Relaxed crystal structures

Re3Pt (P63/mmc), relaxed in r2SCAN:
{"group": "P6_3/mmc", "cell": {"a": 5.554, "c": 4.398}, "sites": [["Pt", "2c", "1/3", "2/3", 0.25], ["Re", "6h", 0.8413, 0.6826, 0.25]]}

Os4Pt (P63/mmc), relaxed in r2SCAN:
{"group": "P6_3/mmc", "cell": {"a": 2.742, "c": 21.921}, "sites": [["Pt", "2c", "1/3", "2/3", 0.25], ["Os", "4f", "1/3", "2/3", 0.6456], ["Os", "4f", "1/3", "2/3", 0.4508]]}

Re2Os2Pt (P63/mmc), relaxed in r2SCAN:
{"group": "P6_3/mmc", "cell": {"a": 2.757, "c": 21.979}, "sites": [["Pt", "2c", "1/3", "2/3", 0.25], ["Re", "4f", "1/3", "2/3", 0.6465], ["Os", "4f", "1/3", "2/3", 0.4496]]}

Mo3Pt (P63/mmc), relaxed in r2SCAN:
{"group": "P6_3/mmc", "cell": {"a": 5.695, "c": 4.426}, "sites": [["Pt", "2c", "1/3", "2/3", 0.25], ["Mo", "6h", 0.8418, 0.6836, 0.25]]}

Os3Pt (P63/mmc), relaxed in r2SCAN:
{"group": "P6_3/mmc", "cell": {"a": 5.493, "c": 4.367}, "sites": [["Pt", "2c", "1/3", "2/3", 0.25], ["Os", "6h", 0.8333, 0.6666, 0.25]]}

OsIr (P-6m2), no spin, relaxed in r2SCAN:
{"group": "P-6m2", "cell": {"a": 2.735, "c": 4.356}, "sites": [["Os", "1a", 0, 0, 0], ["Ir", "1d", "1/3", "2/3", 0.5]]}
